Relaxed structures: amorphous Si52B30Ca10La8 oxide

A learned potential made each cell by melting and quenching, and DFT then relaxed it at 0 K.

A cell of the glass, with its volume free (B11Ca4La3O63Si19), relaxed in r2SCAN+rVV10:
100
Lattice="11.3714 0 0 0 11.3714 0 0 0 11.3714" pbc="T T T"
La 11.35 1.325 0.12
O 10.851 10.143 0.139
O 2.024 2.182 0.237
O 9.817 3.248 0.175
B 4.95 1.536 0.315
Ca 7.634 3.479 0.676
O 4.508 5.353 0.66
O 6.942 6.139 0.654
La 2.801 8.474 0.809
B 10.584 3.971 1.104
O 10.535 5.341 1.232
O 4.446 2.189 1.403
Si 2.866 2.604 1.508
B 3.413 5.367 1.477
Si 10.928 9.945 1.845
O 2.879 10.526 1.804
O 0.062 3.257 1.905
O 2.813 4.189 1.891
O 2.763 6.459 1.974
O 0.508 8.694 2.114
O 11.225 0.134 2.211
Si 7.279 6.27 2.231
O 9.363 9.706 2.326
O 8.52 7.249 2.524
O 4.609 9.141 2.549
O 7.694 4.744 2.598
B 3.92 10.372 2.598
O 2.354 1.881 2.889
La 0.684 5.641 3.026
O 5.954 6.841 2.972
Si 8.568 8.7 3.29
Si 5.615 8.342 3.53
O 4.353 11.334 3.483
O 7.024 9.149 3.57
Ca 11.244 1.879 3.664
O 9.223 2.892 3.746
Si 3.281 1.083 3.956
O 6.544 3.008 4.013
Si 7.97 3.809 3.968
O 9.277 8.528 4.708
O 2.094 0.374 4.839
O 4.126 2.14 4.822
O 0.563 3.855 4.816
O 11.202 6.684 4.813
O 4.784 8.14 4.899
O 8.041 4.93 5.135
Si 5.534 2.796 5.255
Si 10.214 7.601 5.659
O 5.155 4.295 5.766
B 11.209 3.965 5.861
O 6.75 7.061 6.128
O 6.336 1.87 6.291
Si 5.209 7.5 6.332
Si 2.301 0.188 6.436
Si 7.872 5.92 6.389
O 9.256 6.705 6.639
O 10.931 8.678 6.628
O 3.815 11.055 6.675
B 4.545 4.873 6.841
O 4.332 6.231 6.83
O 10.476 3.945 6.867
O 1.88 1.674 6.983
O 1.29 10.497 7.067
O 10.072 11.213 7.219
O 4.986 8.68 7.396
Si 11.16 10.028 7.432
O 6.256 10.934 7.619
Si 6.731 1.125 7.665
O 7.367 5.05 7.656
Si 4.795 10.242 7.704
O 8.324 1.272 7.914
O 4.166 4.084 7.878
B 9.597 0.771 8.158
B 1.945 2.026 8.297
O 1.234 3.092 8.749
O 5.871 1.786 8.826
Ca 9.987 3.623 9.042
O 11.106 9.699 9.005
O 2.691 1.246 9.121
O 4.028 10.3 9.131
O 10.322 1.262 9.189
B 3.905 4.077 9.232
Si 7.318 5.158 9.281
B 1.462 4.275 9.49
O 2.753 4.673 9.712
O 5.972 5.969 9.733
O 7.141 3.607 9.825
O 8.769 5.584 9.789
B 5.953 2.694 9.884
O 0.359 4.906 9.886
Si 3.217 0.02 10
O 4.713 3.422 10.083
Si 0.523 9.574 10.38
O 1.838 10.609 10.519
Ca 10.567 6.558 10.711
O 0.963 8.076 10.652
O 4.261 0.503 11.111
O 6.176 1.95 11.209
Si 5.492 6.427 11.239
O 4.85 7.857 11.286

A cell of the glass, with its volume free (B11Ca3La3O62Si19), relaxed in r2SCAN+rVV10:
98
Lattice="11.2422 0 0 0 11.2422 0 0 0 11.2422" pbc="T T T"
O 10.097 2.174 0.006
Ca 5.308 0.211 0.124
Si 1.041 8.646 0.096
O 2.015 7.359 0.218
O 8.172 3.763 0.841
B 7.078 4.64 1.028
B 10.369 1.281 1.078
O 0.345 0.78 1.196
O 3.747 1.355 1.522
O 0.888 9.289 1.56
O 7.22 11.077 1.796
O 9.292 1.107 1.944
O 4.842 9.975 1.931
O 6.886 5.02 2.287
B 8.08 0.731 2.441
B 0.073 9.447 2.749
Si 6.248 10.057 2.682
Si 3.919 2.371 2.764
O 3.786 3.954 2.756
O 10.104 8.814 2.837
O 7.069 8.694 2.853
La 2.69 10.62 2.895
Ca 8.679 3.489 3.131
O 10.611 4.279 3.386
O 5.402 2.18 3.518
O 7.675 1.344 3.568
O 0.666 10.137 3.71
O 10.94 6.609 3.848
B 7.108 7.686 3.8
O 2.873 1.62 3.875
La 5.426 4.979 4.031
O 8.339 7.101 3.989
Si 9.834 7.749 4.057
B 10.86 5.256 4.222
O 6.059 10.726 4.194
O 5.994 7.34 4.501
Si 6.165 1.136 4.589
O 7.331 3.972 4.93
O 3.193 9.62 5.21
Si 3.196 1.542 5.492
O 9.897 8.461 5.514
O 4.717 1.026 5.631
O 11.006 5.082 5.607
O 7.101 1.537 5.878
Ca 5.31 9.141 5.938
O 2.855 3.02 6.047
Si 7.751 2.994 6.146
O 2.116 0.549 6.162
O 9.377 3.027 6.29
Si 2.245 10.18 6.394
O 4.735 4.401 6.48
O 0.833 9.464 6.589
B 3.375 4.06 6.718
Si 10.31 4.276 6.788
Si 10.554 9.03 6.862
O 9.656 10.264 7.405
O 7.069 3.54 7.525
O 2.682 4.809 7.585
O 9.345 5.268 7.667
O 0.214 3.839 7.839
Si 5.611 4.085 7.862
O 2.998 10.044 7.864
O 5.881 8.741 7.979
O 10.591 7.905 8.05
O 8.397 1.083 8.358
Si 9.695 0.105 8.626
O 4.703 2.969 8.597
Si 1.511 4.336 8.654
O 5.726 5.431 8.716
O 11.124 0.729 8.846
O 6.037 1.014 8.847
B 9.324 5.078 9.02
O 2.915 7.7 9.043
B 7.326 1.352 9.146
B 4.809 1.674 9.066
Si 3.045 9.295 9.278
O 9.032 3.851 9.537
O 1.304 5.713 9.519
Si 9.959 7.635 9.507
Si 5.833 8.821 9.542
O 1.978 3.226 9.66
O 8.511 8.348 9.666
O 3.872 1.06 9.784
O 9.646 6.091 9.866
B 8.236 9.628 10.023
O 9.191 10.593 10.027
Si 2.531 6.548 10.144
O 4.439 9.583 10.062
Si 5.434 5.896 10.238
O 6.9 9.884 10.275
La 1.481 1.243 10.369
O 7.496 1.923 10.413
O 5.872 7.432 10.39
O 1.856 9.745 10.363
O 3.849 5.708 10.539
O 10.901 8.253 10.663
Si 8.735 2.931 10.8
O 6.315 4.941 11.185

A cell of the glass, with its volume free (B11Ca4La3O63Si19), relaxed in r2SCAN+rVV10:
100
Lattice="10.927 0 0 0 10.927 0 0 0 10.927" pbc="T T T"
O 4.776 6.693 0.025
B 7.276 4.9 0.051
Si 4.897 8.298 0.123
La 6.609 1.939 0.22
O 10.393 5.429 0.177
O 3.377 8.773 0.279
O 7.506 6.137 0.364
Si 10.277 1.278 0.594
Si 1.861 8.605 0.771
O 9.52 8.915 0.843
O 10.28 2.873 0.888
B 2.357 3.36 0.908
O 1.347 7.105 0.915
O 1.863 4.607 1.117
Si 0.699 5.696 1.222
O 5.578 8.925 1.47
O 7.549 10.616 1.509
O 9.961 0.419 1.913
O 2.631 2.525 1.931
Si 9.049 9.979 1.881
O 5.348 0.775 2.065
O 6.778 3.539 2.162
O 1.638 9.332 2.2
Si 6.095 10.285 2.178
O 0.032 5.629 2.701
O 8.668 4.969 2.756
B 7.395 4.457 2.922
B 9.96 4.767 3.116
B 2.874 2.54 3.296
O 8.848 9.374 3.394
Si 1.953 8.885 3.728
O 6.294 9.934 3.795
O 2.5 1.34 3.899
O 3.547 3.51 3.947
O 10.351 3.73 3.917
O 2.874 7.593 3.928
O 8.152 2.019 3.964
La 5.838 2.253 4.132
O 6.674 4.906 4.059
O 7.061 7.588 4.416
Si 7.617 9.111 4.37
O 2.942 10.013 4.424
B 3.242 0.431 4.617
O 0.553 8.773 4.571
Si 9.429 2.605 4.675
Ca 2.868 5.575 4.845
Si 6.48 6.186 5.066
O 10.48 1.462 5.158
Ca 4.585 8.659 5.324
O 4.322 0.712 5.383
O 4.939 6.39 5.42
B 0.676 1.465 5.893
O 7.897 9.664 5.87
O 8.953 3.456 6.032
O 0.939 6.55 5.999
Si 0.437 8.068 6.034
O 1.268 0.262 6.154
O 6.581 2.1 6.39
O 1.196 2.666 6.379
O 7.421 5.965 6.361
O 9.82 8.106 6.656
Si 7.863 2.775 7.072
O 1.311 9.009 7.076
Si 8.61 9.055 7.204
B 1.149 10.361 7.227
B 2.224 2.991 7.251
O 2.43 4.35 7.307
O 5.346 9.283 7.419
La 10.754 5.021 7.475
Ca 5.253 0.678 7.584
O 8.824 1.734 7.851
Si 7.442 5.584 7.934
O 2.887 2.102 8.027
O 7.349 3.957 8.041
O 7.466 8.398 8.176
O 9.253 10.162 8.209
O 0.873 0.014 8.421
B 6.116 8.828 8.421
B 2.607 5.159 8.547
O 8.872 6.02 8.524
O 6.114 6.15 8.679
Si 8.545 0.541 8.897
O 1.555 5.855 8.884
O 6.978 0.407 9.142
O 3.839 5.005 9.113
O 10.486 3.571 9.214
Si 3.353 1.906 9.613
O 4.93 1.976 9.606
O 5.714 8.801 9.753
O 2.982 0.331 9.88
Si 5.141 5.574 9.853
Si 1.43 10.775 9.914
O 9.119 0.981 10.381
Ca 8.979 7.404 10.365
O 2.594 2.97 10.542
O 1.086 9.31 10.463
Si 9.874 3.939 10.619
O 5.973 4.394 10.628
O 8.232 3.89 10.722
O 0.759 0.922 10.885

A cell of the glass, with its volume free (B11Ca4La3O63Si19), relaxed in r2SCAN+rVV10:
100
Lattice="11.1914 0 0 0 11.1914 0 0 0 11.1914" pbc="T T T"
O 4.962 7.888 0.002
O 8.61 7.889 0.144
Si 6.759 1.343 0.277
B 4.143 8.929 0.336
B 9.369 6.838 0.371
O 7.296 2.882 0.473
O 3.949 5.751 0.505
Ca 9.305 9.986 0.644
B 0.222 0.655 0.845
O 2.3 3.696 0.9
B 4.643 6.864 0.953
O 1.531 1.135 1.078
O 7.022 5.511 1.122
O 4.419 9.934 1.222
Si 2.782 5.158 1.472
O 6.013 0.832 1.62
Si 7.001 4.021 1.613
O 7.097 9.611 1.565
O 9.677 6.502 1.723
O 10.976 8.555 1.724
O 1.647 6.203 1.829
Si 1.998 2.433 1.916
O 10.578 0.492 1.96
Si 5.807 10.442 1.953
O 4.843 7.171 2.24
O 5.617 3.575 2.333
B 10.586 7.401 2.3
La 7.213 7.444 2.393
Ca 1.919 8.359 2.406
O 3.384 2.187 2.793
O 8.206 3.778 2.753
O 0.816 2.89 2.943
O 3.322 4.754 3.014
Si 4.299 3.471 3.235
La 10.044 1.9 3.581
O 11.05 7.021 3.552
O 5.636 10.344 3.586
Ca 0.867 5.024 3.881
O 8.819 8.855 3.933
O 8.138 0.028 3.999
B 8.991 10.118 4.207
Si 8.445 4.4 4.277
O 9.989 4.108 4.544
O 7.961 5.93 4.451
O 1.624 9.034 4.641
Si 6.599 11.106 4.622
O 4.763 3.555 4.791
O 10.209 10.513 4.83
O 6 1.355 4.892
O 6.268 7.426 5.019
O 3.951 8.739 4.955
O 7.529 3.387 5.182
B 2.741 9.3 5.337
Si 6.029 2.848 5.49
La 10.736 7.954 5.504
B 7.304 6.567 5.623
O 0.013 1.23 5.76
B 10.927 11.084 5.836
Si 4.939 7.834 5.855
O 0.867 6.026 6.039
O 6.866 10.384 6.032
O 4.043 6.623 6.44
O 8.37 7.354 6.368
O 6.727 5.612 6.532
O 2.783 10.128 6.461
O 1.062 3.47 6.705
O 0.195 10.263 6.838
O 5.82 2.854 7.09
Si 0.478 2.045 7.203
O 5.459 8.585 7.223
Si 1.132 5.008 7.259
Si 6.503 9.777 7.481
Si 1.688 10.617 7.544
O 1.676 1.03 7.724
O 2.587 5.132 7.964
Si 3.762 6.223 7.992
Si 8.41 7.689 7.98
O 10.399 2.135 8.094
B 6.783 2.856 8.067
Si 6.628 5.463 8.136
O 7.87 9.21 8.166
O 9.997 7.611 8.345
O 7.239 1.641 8.543
O 0.061 5.3 8.459
O 5.849 10.862 8.475
O 7.248 4.011 8.597
O 5.103 5.593 8.637
O 7.559 6.607 8.802
O 3.273 7.539 8.804
O 1.813 9.741 8.872
B 6.234 0.81 9.092
Si 10.836 6.581 9.348
Si 2.205 8.377 9.66
O 0.89 7.473 9.868
Ca 9.451 1.864 9.963
O 5.651 1.223 10.249
O 9.984 6.044 10.591
O 10.917 0.381 10.827
O 8.032 0.503 11.016
O 2.798 8.858 11.115

A cell of the glass, with its volume free (B11Ca3La3O62Si19), relaxed in r2SCAN+rVV10:
98
Lattice="11.0929 0 0 0 11.0929 0 0 0 11.0929" pbc="T T T"
La 3.472 10.112 0.269
La 10.487 10.222 0.501
O 4.062 6.204 0.71
O 0.853 2.757 0.944
O 7.492 8.003 0.862
O 1.537 0.173 1.131
O 3.441 2.023 1.084
O 9.116 0.721 1.505
Si 1.941 1.689 1.528
O 6.037 3.312 1.757
O 4.703 10.745 2.218
Si 4.227 6.441 2.276
Si 7.871 8.489 2.369
B 7.109 3.557 2.527
O 9.342 9.101 2.55
O 3.836 7.992 2.684
O 5.703 6.171 2.777
O 6.692 9.502 2.839
Si 8.932 1.361 2.933
O 7.602 4.793 2.944
B 7.043 6.026 2.987
B 5.762 10.496 2.978
Ca 4.618 2.02 3.086
O 7.802 2.503 3.107
O 3.22 5.465 3.112
O 1.913 1.844 3.201
O 7.791 7.131 3.307
O 10.357 1.963 3.458
O 5.901 0.313 4.067
O 8.473 0.282 4.116
Si 0.628 1.616 4.201
Si 3.573 8.333 4.265
B 2.897 5.744 4.421
O 2.637 9.624 4.427
O 0.572 0.026 4.638
O 5.118 3.454 4.93
O 2.807 7.03 4.877
Ca 9.54 9.5 4.86
Si 7.176 0.302 5.124
O 4.928 8.544 5.11
O 2.761 4.73 5.319
O 0.821 2.547 5.482
Si 1.533 10.128 5.494
O 7.062 9.882 5.803
Si 3.967 3.867 5.934
O 0.581 8.881 5.919
O 7.05 1.485 6.144
O 9.072 4.609 6.206
Si 5.643 9.29 6.364
O 9.457 11.026 6.534
La 7.147 3.615 6.558
O 10.765 6.606 6.574
O 3.316 2.604 6.74
B 0.497 2.836 6.769
O 2.17 10.782 6.796
O 4.733 10.505 6.933
Si 10.243 5.163 7.121
O 0.416 4.138 7.168
O 4.73 4.723 7.176
Si 11.037 8.049 7.212
O 9.644 8.856 7.443
O 5.879 8.208 7.545
B 9.671 10.27 7.58
O 0.308 1.835 7.688
Si 3.402 10.731 7.872
B 3.488 2.36 8.066
O 8.929 2.271 8.5
B 4.472 4.536 8.513
O 0.853 8.056 8.506
O 3.436 1.132 8.582
Si 10.276 1.373 8.745
O 9.749 5.403 8.652
O 10.085 10.835 8.808
O 6.661 2.907 8.863
O 3.799 3.407 8.948
B 7.673 2.044 9.089
Si 6.281 8.376 9.112
O 3.263 9.735 9.07
O 7.47 7.348 9.424
O 6.743 9.883 9.396
O 4.943 5.385 9.463
O 2.757 6.782 9.601
O 7.575 0.911 9.856
B 6.505 0.021 9.976
Si 1.324 7.503 9.969
O 5.059 7.965 10.141
Si 10.184 5.359 10.212
Si 4.192 6.598 10.247
O 10.876 1.572 10.27
O 0.437 6.214 10.425
O 9.654 8.467 10.496
O 5.375 0.357 10.59
O 10.365 3.832 10.667
Si 8.443 7.479 10.731
Ca 5.211 2.619 10.851
B 11.068 2.735 11.009
O 8.953 5.966 11.069
O 1.47 8.65 11.077

A cell of the glass, with its volume free (B11Ca4La3O63Si19), relaxed in r2SCAN+rVV10:
100
Lattice="10.9953 0 0 0 10.9953 0 0 0 10.9953" pbc="T T T"
B 8.97 0.475 0.168
Si 2.223 8.281 0.288
O 10.239 0.085 0.373
O 8.537 1.751 0.386
O 7.463 6.413 0.474
O 1.045 9.36 0.47
O 3.29 5.121 0.656
B 10.564 4.518 0.806
O 6.042 0.126 0.855
O 3.568 8.857 0.966
Si 7.914 4.992 1.108
O 1.785 6.916 1.088
O 0.636 3.83 1.209
B 2.497 5.83 1.527
Si 0.249 10.375 1.478
O 9.476 4.894 1.567
O 0.995 0.498 2.281
O 5.773 9.066 2.417
O 10.381 9.327 2.408
O 8.016 10.379 2.441
Si 6.416 10.547 2.36
O 7.099 4.59 2.455
Si 4.183 8.841 2.495
O 2.363 5.382 2.827
O 3.913 7.355 3.03
La 1.475 2.57 3.236
Si 9.041 9.474 3.333
O 5.78 0.523 3.446
O 3.506 1.796 3.368
O 3.542 10.062 3.358
O 8.446 8.017 3.74
Si 4.209 0.492 3.94
Si 7.624 4.279 3.954
Si 3.066 6.358 3.972
O 8.662 3.022 4.053
O 8.377 5.55 4.571
O 9.553 10.283 4.622
O 6.392 3.859 4.92
O 4.001 5.401 4.908
Si 8.824 7.045 5.001
O 2.105 7.154 4.971
O 10.818 2.115 5.106
O 1.556 0.61 5.314
O 10.38 7.187 5.286
Si 9.259 2.364 5.414
O 1.846 3.934 5.398
O 5.456 8.197 5.353
La 0.843 9.24 5.419
O 7.316 9.737 5.461
O 4.3 0.394 5.552
B 6.167 9.124 5.933
O 8.482 1.105 5.985
B 0.78 1.477 5.953
Si 3.166 4.535 6.069
Si 8.637 10.462 6.152
Si 5.863 4.057 6.412
Ca 0.663 5.809 6.444
O 2.924 9.593 6.413
O 8.088 7.237 6.495
B 3.411 10.845 6.461
O 9.24 3.446 6.649
O 4.354 3.495 6.612
Ca 3.88 7.623 6.768
O 6.044 5.592 6.939
O 10.005 9.861 6.878
O 0.798 1.784 7.287
O 2.811 5.541 7.265
O 5.733 9.559 7.257
O 6.712 3.142 7.501
O 3.219 0.647 7.608
Si 7.355 6.323 7.596
O 1.036 7.868 7.661
O 7.871 10.492 7.795
Si 8.253 3.558 7.92
B 6.553 10.32 8.017
O 8.312 5.151 8.214
Si 1.782 0.996 8.381
Ca 4.543 2.215 8.744
B 1.486 7.329 8.786
O 6.886 7.174 8.875
O 0.997 10.737 8.936
La 10.182 9.474 9.097
O 8.634 2.633 9.191
O 0.982 6.045 9.163
O 5.968 10.912 9.19
O 2.356 2.075 9.427
O 2.356 7.945 9.689
O 4.342 4.191 9.799
B 10.736 6.13 9.864
O 10.062 7.256 9.909
Ca 1.845 4.024 10.127
O 10.498 4.871 10.428
Si 6.434 7.134 10.441
B 8.264 2.763 10.514
O 8.195 10.509 10.54
B 4.295 5.211 10.638
O 5.012 6.393 10.617
Si 6.563 10.295 10.575
O 6.317 8.72 10.724
O 7.625 3.885 10.937
